Relaxed structures: P-31m Ta2N(11-2-1) on Fm-3m ThP(100)

3 cells of Ta2N(11-2-1) on 9 of ThP(100), with [1-100] along [01-3]; the film is strained by +3.3% and −2.5% in the plane and +0.0% along its normal. The learned potential PET-MAD placed the film on the substrate, for up to three pairs of terminations. DFT then relaxed up to 6 Å on each side of the interface, with the rest of the substrate held and the rest of the film rigid, and the same atoms of each slab alone.

The interface (45 N, 36 P, 90 Ta and 36 Th atoms), relaxed in r2SCAN+rVV10:
207
Lattice="4.1397 8.2794 0 -16.5589 4.1397 0 0 0 35.84" pbc="T T F"
P -12.409 4.136 7.102
P -8.27 4.136 7.102
P -4.13 4.136 7.102
P 0.01 4.136 7.102
P -12.409 8.276 7.102
P -8.27 8.276 7.102
P -4.13 8.276 7.102
P 0.01 8.276 7.102
P -12.409 12.415 7.102
Th -6.202 2.066 7.307
Th -2.062 2.066 7.307
Th -14.481 6.206 7.307
Th -10.341 6.206 7.307
Th -6.202 6.206 7.307
Th -2.062 6.206 7.307
Th 2.078 6.206 7.307
Th -10.341 10.346 7.307
Th -6.202 10.346 7.307
P -6.207 2.07 10.084
P -2.067 2.07 10.084
Th -16.556 4.141 10.095
Th -12.416 4.141 10.095
Th -8.277 4.141 10.095
Th -4.137 4.141 10.095
Th 0.003 4.141 10.095
P -14.486 6.209 10.084
P -10.347 6.209 10.084
P -6.207 6.209 10.084
P -2.067 6.209 10.084
P 2.072 6.209 10.084
Th -12.416 8.28 10.095
Th -8.277 8.28 10.095
Th -4.137 8.28 10.095
Th 0.003 8.28 10.095
P -10.347 10.349 10.084
P -6.207 10.349 10.084
Th 2.061 6.2 12.949
Th -2.074 2.04 13
P -12.401 4.14 12.999
P -8.284 4.146 12.983
P -4.154 4.117 13.016
P 0.005 4.125 12.977
Th -14.466 6.186 13.006
Th -6.199 6.215 12.983
Th -2.069 6.186 13.008
P -12.409 8.278 12.961
P -4.153 8.283 12.992
P -0.014 8.26 12.996
Th -10.322 10.34 12.984
Th -6.194 10.362 12.964
P -12.424 12.39 13.046
Th -6.244 2.08 13.08
Th -10.345 6.226 13.083
P -8.258 8.284 13.071
P -2.066 1.914 15.822
Th 0.057 4.004 15.843
Th -8.441 4.377 15.849
P -6.171 6.125 15.828
Th -12.566 8.475 15.816
P -10.296 10.273 15.821
Th -12.329 4.052 15.897
Th -4.046 4.123 15.93
P -2.002 6.1 15.915
P -14.408 6.15 15.888
Th -3.992 8.2 15.878
Th -0.189 8.447 15.877
Th -16.412 4.11 16.003
Th -8.115 8.291 16.061
P -6.365 2.257 16.251
P -10.486 6.403 16.396
P 1.932 6.178 16.724
P -6.019 10.46 16.993
Ta -2.459 1.545 18.302
Ta -10.684 9.894 18.329
Ta -6.53 5.709 18.353
Ta -12.148 6.97 18.421
Ta -7.913 2.856 18.452
Ta -1.306 4.377 18.505
N -8.537 4.949 18.48
N -7.305 7.814 18.499
N -0.293 9.082 18.493
N -11.415 11.976 18.502
Ta 0.266 6.973 18.568
Ta -5.325 8.414 18.553
Ta -5.111 2.904 18.721
Ta -13.55 4.366 18.661
Ta -10.604 4.363 18.728
N -14.116 6.426 18.711
N -1.739 6.432 18.716
Ta 0.463 1.697 18.825
Ta 1.83 4.335 18.754
Ta -9.224 7.05 18.779
Ta 3.148 7.199 18.813
Ta -2.302 8.494 18.791
Ta -7.891 10.001 18.799
Ta -3.759 5.934 18.865
N -10.874 8.117 19.643
N -1.252 2.579 19.701
N -3.983 9.463 19.77
Ta -2.891 3.536 20.721
Ta -8.397 4.921 20.678
Ta -7.071 7.675 20.716
Ta -12.521 9.071 20.678
Ta -0.131 9.066 20.728
Ta -11.2 11.834 20.733
Ta -13.925 6.336 20.824
Ta -1.548 6.326 20.818
Ta -5.647 10.463 20.753
N -4.893 2.928 20.883
N -10.419 4.275 20.864
N 2.007 4.309 20.893
N -3.544 5.645 20.926
N 3.367 7.03 20.898
N -7.669 9.817 20.907
Ta -11.051 6.393 21.046
Ta -1.412 0.896 21.075
Ta -6.895 2.271 21.09
Ta -0.009 3.661 21.085
Ta -5.538 5.011 21.12
Ta 1.365 6.39 21.116
Ta -4.137 7.807 21.137
Ta -9.683 9.16 21.079
Ta -12.419 3.641 21.157
N -14.084 4.588 22.097
N -7.178 5.969 22.067
N -0.273 7.365 22.098
Ta -4.662 2.782 23.039
Ta -8.815 6.923 23.039
Ta -14.333 8.322 23.043
Ta -7.434 9.677 23.046
Ta -10.181 4.162 23.053
Ta -3.301 5.539 23.081
Ta -15.726 5.557 23.067
Ta -1.913 8.33 23.071
Ta -12.948 11.059 23.058
N -1.162 0.754 23.218
N -6.672 2.153 23.221
N 0.223 3.527 23.22
N -10.818 6.274 23.209
N -9.433 9.034 23.21
N -3.915 7.653 23.255
Ta -1.784 2.868 23.425
Ta -7.304 4.261 23.42
Ta -12.819 5.622 23.427
Ta -0.405 5.641 23.42
Ta -5.92 7.002 23.427
Ta -11.443 8.387 23.425
Ta 0.98 8.382 23.427
Ta -4.544 9.767 23.425
Ta -10.064 11.16 23.42
N -3.425 3.825 24.394
N -13.085 9.345 24.394
N -6.185 10.725 24.394
Ta -0.956 0.652 25.391
Ta -6.466 2.03 25.378
Ta -11.953 3.394 25.393
Ta 0.434 3.41 25.378
Ta -5.054 4.774 25.393
Ta -10.616 6.172 25.391
Ta 1.846 6.154 25.393
Ta -3.716 7.552 25.391
Ta -9.226 8.93 25.378
N -7.064 4.146 25.588
N -12.588 5.513 25.588
N -0.164 5.526 25.588
N -5.689 6.893 25.588
N 1.211 8.273 25.588
N -9.824 11.046 25.588
Ta -3.523 2.13 25.738
Ta -9.055 3.477 25.729
Ta -2.156 4.857 25.729
Ta -13.182 7.649 25.738
Ta -6.283 9.029 25.738
Ta -11.815 10.376 25.729
Ta -14.594 4.888 25.801
Ta -7.695 6.268 25.801
Ta -0.795 7.648 25.801
N 0.277 1.757 26.703
N -9.383 7.277 26.703
N -2.483 8.656 26.703
Ta -1.427 2.707 27.597
Ta -11.086 8.227 27.597
Ta -4.186 9.607 27.597
Ta -6.902 4.014 27.727
Ta -0.003 5.394 27.727
Ta -9.662 10.913 27.727
Ta -12.446 5.442 27.759
Ta -5.546 6.822 27.759
Ta 1.353 8.202 27.759
Ta -5.353 1.484 27.93
Ta -16.425 4.125 27.868
Ta -9.526 5.505 27.868
Ta -2.626 6.885 27.868
Ta -15.012 7.004 27.93
Ta -8.112 8.384 27.93
Ta -10.938 2.817 28.016
N -8.921 3.427 28.017
Ta -4.039 4.197 28.016
N -2.022 4.807 28.017
Ta -13.698 9.717 28.016
N -11.681 10.327 28.017
N -3.39 2.085 28.063
N -13.05 7.605 28.063
N -6.15 8.985 28.063
N -12.516 3.737 28.824
N -5.616 5.117 28.824
N 1.284 6.497 28.824

The strained slab of P-31m Ta2N(11-2-1) alone (45 N and 90 Ta atoms), relaxed in r2SCAN+rVV10:
135
Lattice="4.1397 8.2794 0 -16.5589 4.1397 0 0 0 24" pbc="T T F"
N -8.709 4.927 6.805
N -14.23 6.307 6.755
N -1.809 6.307 6.805
N -7.331 7.687 6.755
N -0.431 9.066 6.755
N -11.468 11.826 6.805
Ta -2.606 1.345 6.921
Ta -12.266 6.865 6.921
Ta -5.366 8.245 6.921
Ta -8.05 2.901 6.962
Ta -13.564 4.182 6.958
Ta -1.151 4.281 6.962
Ta -6.664 5.562 6.958
Ta 0.235 6.942 6.958
Ta -10.81 9.8 6.962
Ta 0.393 1.508 7.231
Ta -5.196 2.893 7.169
Ta 1.704 4.273 7.169
Ta -10.723 4.364 7.194
Ta -3.824 5.744 7.194
Ta -9.266 7.027 7.231
Ta 3.076 7.124 7.194
Ta -2.366 8.407 7.231
Ta -7.956 9.793 7.169
N -1.297 2.467 8.091
N -10.956 7.987 8.091
N -4.056 9.367 8.091
Ta -2.968 3.445 9.085
Ta -8.537 4.879 9.12
Ta -14.059 6.214 9.103
Ta -1.637 6.259 9.12
Ta -7.16 7.594 9.103
Ta -12.627 8.965 9.085
Ta -0.26 8.974 9.103
Ta -5.727 10.345 9.085
Ta -11.296 11.779 9.12
N -4.993 2.846 9.268
N -10.535 4.166 9.272
N 1.906 4.226 9.268
N -3.635 5.546 9.272
N 3.264 6.926 9.272
N -7.753 9.746 9.268
Ta -1.468 0.793 9.481
Ta -6.99 2.173 9.483
Ta -12.535 3.555 9.507
Ta -0.09 3.553 9.483
Ta -5.636 4.935 9.507
Ta -11.128 6.312 9.481
Ta 1.264 6.315 9.507
Ta -4.228 7.692 9.481
Ta -9.749 9.073 9.483
N -14.176 4.508 10.464
N -7.276 5.888 10.464
N -0.377 7.268 10.464
Ta -4.744 2.689 11.408
Ta -10.271 4.058 11.433
Ta -3.372 5.438 11.433
Ta -15.804 5.469 11.441
Ta -8.905 6.849 11.441
Ta -14.403 8.209 11.408
Ta -2.005 8.229 11.441
Ta -7.504 9.588 11.408
Ta -13.031 10.957 11.433
N -1.25 0.661 11.614
N -6.759 2.058 11.607
N 0.141 3.438 11.607
N -10.909 6.18 11.614
N -4.009 7.56 11.614
N -9.519 8.958 11.607
Ta -1.874 2.778 11.8
Ta -7.394 4.171 11.796
Ta -12.909 5.533 11.803
Ta -0.495 5.551 11.796
Ta -6.01 6.913 11.803
Ta -11.533 8.298 11.8
Ta 0.89 8.293 11.803
Ta -4.634 9.678 11.8
Ta -10.154 11.071 11.796
N -3.515 3.736 12.77
N -13.175 9.255 12.77
N -6.275 10.635 12.77
Ta -1.046 0.563 13.767
Ta -6.556 1.941 13.753
Ta -12.043 3.304 13.768
Ta 0.344 3.321 13.753
Ta -5.144 4.684 13.768
Ta -10.705 6.083 13.767
Ta 1.756 6.064 13.768
Ta -3.806 7.463 13.767
Ta -9.316 8.84 13.753
N -7.154 4.057 13.964
N -12.678 5.424 13.964
N -0.254 5.437 13.964
N -5.779 6.804 13.964
N 1.121 8.184 13.964
N -9.913 10.957 13.964
Ta -3.613 2.04 14.114
Ta -9.145 3.388 14.104
Ta -2.246 4.767 14.104
Ta -13.272 7.56 14.114
Ta -6.373 8.94 14.114
Ta -11.905 10.287 14.104
Ta -14.684 4.799 14.177
Ta -7.785 6.179 14.177
Ta -0.885 7.559 14.177
N 0.187 1.668 15.079
N -9.473 7.187 15.079
N -2.573 8.567 15.079
Ta -1.516 2.618 15.973
Ta -11.176 8.137 15.973
Ta -4.276 9.517 15.973
Ta -6.992 3.924 16.102
Ta -0.093 5.304 16.102
Ta -12.536 5.353 16.135
Ta -5.636 6.732 16.135
Ta 1.263 8.112 16.135
Ta -9.752 10.824 16.102
Ta -9.616 5.416 16.244
Ta -2.716 6.796 16.244
Ta -12.375 12.315 16.244
Ta -5.443 1.395 16.305
Ta -15.102 6.914 16.305
Ta -8.202 8.294 16.305
N -3.48 1.996 16.439
N -9.011 3.338 16.393
Ta -4.129 4.108 16.392
N -2.112 4.718 16.393
N -13.14 7.516 16.439
N -6.24 8.896 16.439
Ta -13.788 9.627 16.392
N -11.771 10.237 16.393
Ta -6.888 11.007 16.392
N -12.605 3.647 17.199
N -5.706 5.027 17.199
N 1.194 6.407 17.199

The interface (45 N, 36 P, 90 Ta and 36 Th atoms), relaxed in r2SCAN+rVV10:
207
Lattice="4.1397 8.2794 0 -16.5589 4.1397 0 0 0 34.56" pbc="T T F"
P -12.409 4.136 6.818
P -8.27 4.136 6.818
P -4.13 4.136 6.818
P 0.01 4.136 6.818
P -12.409 8.276 6.818
P -8.27 8.276 6.818
P -4.13 8.276 6.818
P 0.01 8.276 6.818
P -12.409 12.415 6.818
Th -6.202 2.066 7.023
Th -2.062 2.066 7.023
Th -14.481 6.206 7.023
Th -10.341 6.206 7.023
Th -6.202 6.206 7.023
Th -2.062 6.206 7.023
Th 2.078 6.206 7.023
Th -10.341 10.346 7.023
Th -6.202 10.346 7.023
P -6.207 2.07 9.8
P -2.067 2.07 9.8
Th -16.556 4.141 9.811
Th -12.416 4.141 9.811
Th -8.277 4.141 9.811
Th -4.137 4.141 9.811
Th 0.003 4.141 9.811
P -14.486 6.209 9.8
P -10.347 6.209 9.8
P -6.207 6.209 9.8
P -2.067 6.209 9.8
P 2.072 6.209 9.8
Th -12.416 8.28 9.811
Th -8.277 8.28 9.811
Th -4.137 8.28 9.811
Th 0.003 8.28 9.811
P -10.347 10.349 9.8
P -6.207 10.349 9.8
P -8.269 8.246 12.646
Th -2.041 2.062 12.721
P -12.443 4.145 12.706
P -8.276 4.112 12.66
P -4.127 4.114 12.684
Th -10.348 6.174 12.722
Th -6.188 6.17 12.683
Th -2.076 6.235 12.749
Th 2.071 6.173 12.733
P -4.153 8.289 12.7
Th -10.333 10.315 12.683
Th -6.238 10.35 12.741
P -12.417 12.397 12.682
Th -6.196 2.052 12.753
P 0.007 4.144 12.752
Th -14.512 6.205 12.769
P -12.42 8.247 12.805
P 0.022 8.283 12.796
Th -8.254 4.018 15.5
Th -8.231 8.094 15.483
P -10.101 10.219 15.538
Th -12.283 12.105 15.548
Th -12.572 4.135 15.598
Th -3.932 4.116 15.556
P -6.142 6.117 15.624
P -2.141 6.596 15.647
Th -4.345 8.305 15.592
P -1.899 1.868 15.663
Th -0.317 4.201 15.7
P 2.006 6.007 15.71
P -10.323 6.078 15.728
Th -12.325 8.241 15.71
Th 0.107 8.222 15.722
P -6.427 10.303 15.767
P -6.157 1.985 15.994
P -14.633 6.295 16.131
N -2.288 4.683 17.304
N -12.052 10.346 17.368
N -9.078 3.641 17.521
Ta 0.113 1.721 18.119
Ta -5.427 3.077 18.239
N -12.817 3.865 18.223
Ta 1.588 4.546 18.156
Ta -10.761 4.575 18.201
N -4.538 7.937 18.204
Ta -2.482 8.461 18.155
Ta -7.951 10.049 18.196
Ta -3.93 5.794 18.259
Ta -9.526 7.181 18.254
Ta 2.931 7.215 18.32
N -5.926 5.173 18.43
N 0.922 6.629 18.447
N -11.532 6.68 18.377
Ta -5.172 10.118 18.441
N -1.811 1 18.498
Ta -2.419 3.068 18.512
Ta -13.456 5.948 18.535
Ta -1.059 5.933 18.506
Ta -6.525 7.284 18.491
Ta -10.678 11.423 18.51
Ta -7.923 4.719 18.747
Ta -12.088 8.768 18.684
Ta 0.389 8.667 18.811
N -15.13 6.913 19.425
N -8.198 8.281 19.481
N -1.335 9.639 19.51
Ta -0.213 3.701 20.44
Ta -7.106 2.312 20.483
Ta -12.623 3.752 20.453
Ta -11.264 6.493 20.538
Ta -4.389 7.86 20.461
Ta -9.839 9.275 20.473
Ta -1.55 0.954 20.605
Ta -5.727 5.109 20.561
Ta 1.159 6.446 20.561
N -4.971 9.991 20.645
N -2.229 3.076 20.685
N -0.844 5.817 20.657
N -11.864 8.595 20.748
N -10.487 11.375 20.652
N -7.73 4.451 20.763
Ta -15.249 5.206 20.828
Ta -6.957 9.316 20.846
Ta -4.236 2.467 20.893
Ta -9.759 3.787 20.906
Ta -2.841 5.182 20.876
Ta -8.364 6.629 20.895
Ta -1.497 7.942 20.869
Ta -13.913 7.966 20.87
Ta -12.479 10.722 20.918
N -11.392 4.766 21.857
N -4.467 6.16 21.857
N 2.424 7.505 21.892
Ta -1.984 2.951 22.83
Ta -7.503 4.319 22.837
Ta -13.019 5.708 22.835
Ta -0.603 5.699 22.837
Ta -6.12 7.088 22.835
Ta -11.643 8.47 22.83
Ta 0.78 8.468 22.835
Ta -4.744 9.85 22.83
Ta -10.263 11.219 22.837
N -3.981 2.307 23.014
N -15.022 5.068 23.021
N -8.123 6.448 23.021
N -13.64 7.827 23.014
N -1.223 7.828 23.021
N -6.741 9.207 23.014
Ta -0.458 0.275 23.205
Ta -5.982 1.66 23.203
Ta 0.917 3.04 23.203
Ta -11.502 3.053 23.198
Ta -4.603 4.433 23.198
Ta -10.118 5.795 23.205
Ta 2.297 5.813 23.198
Ta -3.218 7.175 23.205
Ta -8.742 8.559 23.203
N -7.624 2.616 24.172
N -0.724 3.996 24.172
N -10.384 9.516 24.172
Ta -3.767 2.185 25.148
Ta -13.426 7.705 25.148
Ta -6.527 9.085 25.148
Ta -9.26 3.573 25.153
Ta -14.807 4.978 25.155
Ta -2.36 4.953 25.153
Ta -7.908 6.358 25.155
Ta -1.008 7.738 25.155
Ta -12.019 10.473 25.153
N -0.24 0.161 25.375
N -11.265 2.947 25.375
N -4.366 4.327 25.375
N -9.9 5.681 25.375
N 2.534 5.707 25.375
N -3 7.061 25.375
Ta -0.846 2.301 25.517
Ta -6.364 3.655 25.509
Ta 0.536 5.035 25.509
Ta -10.505 7.821 25.517
Ta -3.606 9.201 25.517
Ta -9.124 10.555 25.509
Ta -11.922 5.061 25.555
Ta -5.022 6.441 25.555
Ta 1.877 7.821 25.555
N -13.582 6.06 26.504
N -6.682 7.44 26.504
N 0.217 8.819 26.504
Ta -5.641 1.496 27.379
Ta 1.258 2.876 27.379
Ta -4.185 4.129 27.448
Ta 2.714 5.509 27.448
Ta -8.401 8.395 27.379
Ta -6.945 11.028 27.448
Ta -0.051 0.131 27.462
Ta -9.711 5.65 27.462
Ta -2.811 7.03 27.462
Ta -8.221 2.972 27.668
Ta -13.749 4.311 27.727
Ta -1.322 4.352 27.668
Ta -6.85 5.691 27.727
Ta 0.05 7.071 27.727
Ta -10.981 9.872 27.668
Ta -2.685 1.651 27.777
N -0.724 2.256 27.821
N -6.223 3.633 27.781
N 0.676 5.013 27.781
Ta -12.344 7.171 27.777
N -10.383 7.776 27.821
Ta -5.445 8.551 27.777
N -3.484 9.156 27.821
N -8.983 10.532 27.781

The strained slab of P-31m Ta2N(11-2-1) alone (45 N and 90 Ta atoms), relaxed in r2SCAN+rVV10:
135
Lattice="4.1397 8.2794 0 -16.5589 4.1397 0 0 0 24" pbc="T T F"
N -9.22 3.458 6.774
N -2.321 4.838 6.774
N -11.98 10.358 6.774
N -1.831 1.01 7.549
N -11.49 6.529 7.549
N -4.591 7.909 7.549
N -12.857 3.785 7.603
Ta -10.811 4.388 7.621
N -5.957 5.165 7.603
Ta -3.912 5.768 7.621
N 0.942 6.545 7.603
Ta 2.988 7.148 7.621
Ta 0.146 1.528 7.767
Ta -5.28 3.124 7.818
Ta 1.62 4.504 7.818
Ta -9.514 7.047 7.767
Ta -2.614 8.427 7.767
Ta -8.04 10.024 7.818
Ta -2.427 3.16 7.86
Ta -7.97 4.546 7.894
Ta -1.07 5.926 7.894
Ta -12.087 8.68 7.86
Ta -5.187 10.06 7.86
Ta -10.73 11.445 7.894
Ta -13.412 5.868 8.005
Ta -6.512 7.248 8.005
Ta 0.387 8.627 8.005
N -15.092 6.818 8.903
N -8.193 8.198 8.903
N -1.293 9.578 8.903
Ta -1.658 0.914 9.89
Ta -7.117 2.283 9.86
Ta -12.686 3.731 9.904
Ta -0.218 3.663 9.86
Ta -5.786 5.111 9.904
Ta -11.317 6.433 9.89
Ta 1.113 6.491 9.904
Ta -4.417 7.813 9.89
Ta -9.877 9.183 9.86
N -2.233 3.057 10.033
N -7.778 4.388 10.035
N -0.878 5.768 10.035
N -11.892 8.577 10.033
N -4.993 9.957 10.033
N -10.538 11.287 10.035
Ta -9.781 3.765 10.221
Ta -2.881 5.145 10.221
Ta -12.541 10.665 10.221
Ta -4.21 2.368 10.258
Ta -15.246 5.139 10.257
Ta -8.346 6.519 10.257
Ta -13.869 7.887 10.258
Ta -1.446 7.899 10.257
Ta -6.969 9.267 10.258
N -11.397 4.716 11.242
N -4.498 6.096 11.242
N 2.402 7.476 11.242
Ta -1.998 2.903 12.201
Ta -7.517 4.271 12.208
Ta -13.034 5.66 12.207
Ta -0.618 5.651 12.208
Ta -6.134 7.04 12.207
Ta -11.658 8.422 12.201
Ta 0.765 8.42 12.207
Ta -4.758 9.802 12.201
Ta -10.277 11.17 12.208
N -3.995 2.259 12.386
N -15.037 5.019 12.393
N -8.137 6.399 12.393
N -13.654 7.779 12.386
N -1.238 7.779 12.393
N -6.755 9.158 12.386
Ta -0.473 0.227 12.577
Ta -5.996 1.612 12.574
Ta -11.517 3.005 12.57
Ta 0.903 2.992 12.574
Ta -4.617 4.385 12.57
Ta -10.132 5.747 12.577
Ta 2.282 5.765 12.57
Ta -3.232 7.127 12.577
Ta -8.756 8.511 12.574
N -7.638 2.568 13.544
N -0.739 3.948 13.544
N -10.398 9.467 13.544
Ta -3.781 2.137 14.519
Ta -9.274 3.525 14.525
Ta -14.822 4.93 14.526
Ta -2.374 4.905 14.525
Ta -7.922 6.31 14.526
Ta -13.441 7.657 14.519
Ta -1.022 7.69 14.526
Ta -6.541 9.037 14.519
Ta -12.034 10.424 14.525
N -0.255 0.113 14.746
N -11.28 2.899 14.747
N -4.38 4.279 14.747
N -9.914 5.632 14.746
N 2.519 5.659 14.747
N -3.014 7.012 14.746
Ta -0.86 2.253 14.889
Ta -6.378 3.607 14.88
Ta -11.936 5.013 14.926
Ta 0.521 4.987 14.88
Ta -5.037 6.393 14.926
Ta -10.52 7.772 14.889
Ta 1.863 7.773 14.926
Ta -3.62 9.152 14.889
Ta -9.138 10.507 14.88
N -13.596 6.011 15.875
N -6.696 7.391 15.875
N 0.203 8.771 15.875
Ta -0.065 0.082 16.834
Ta -5.655 1.447 16.75
Ta 1.244 2.827 16.75
Ta -4.2 4.081 16.819
Ta 2.7 5.461 16.819
Ta -9.725 5.602 16.834
Ta -2.825 6.982 16.834
Ta -8.415 8.347 16.75
Ta -6.96 10.98 16.819
Ta -8.236 2.924 17.04
Ta -1.336 4.304 17.04
Ta -10.995 9.824 17.04
Ta -2.699 1.603 17.148
Ta -13.764 4.262 17.098
Ta -6.864 5.642 17.098
Ta 0.035 7.022 17.098
Ta -12.358 7.123 17.148
Ta -5.459 8.503 17.148
N -0.738 2.208 17.192
N -6.237 3.584 17.152
N 0.662 4.964 17.152
N -10.397 7.728 17.192
N -3.498 9.107 17.192
N -8.997 10.484 17.152
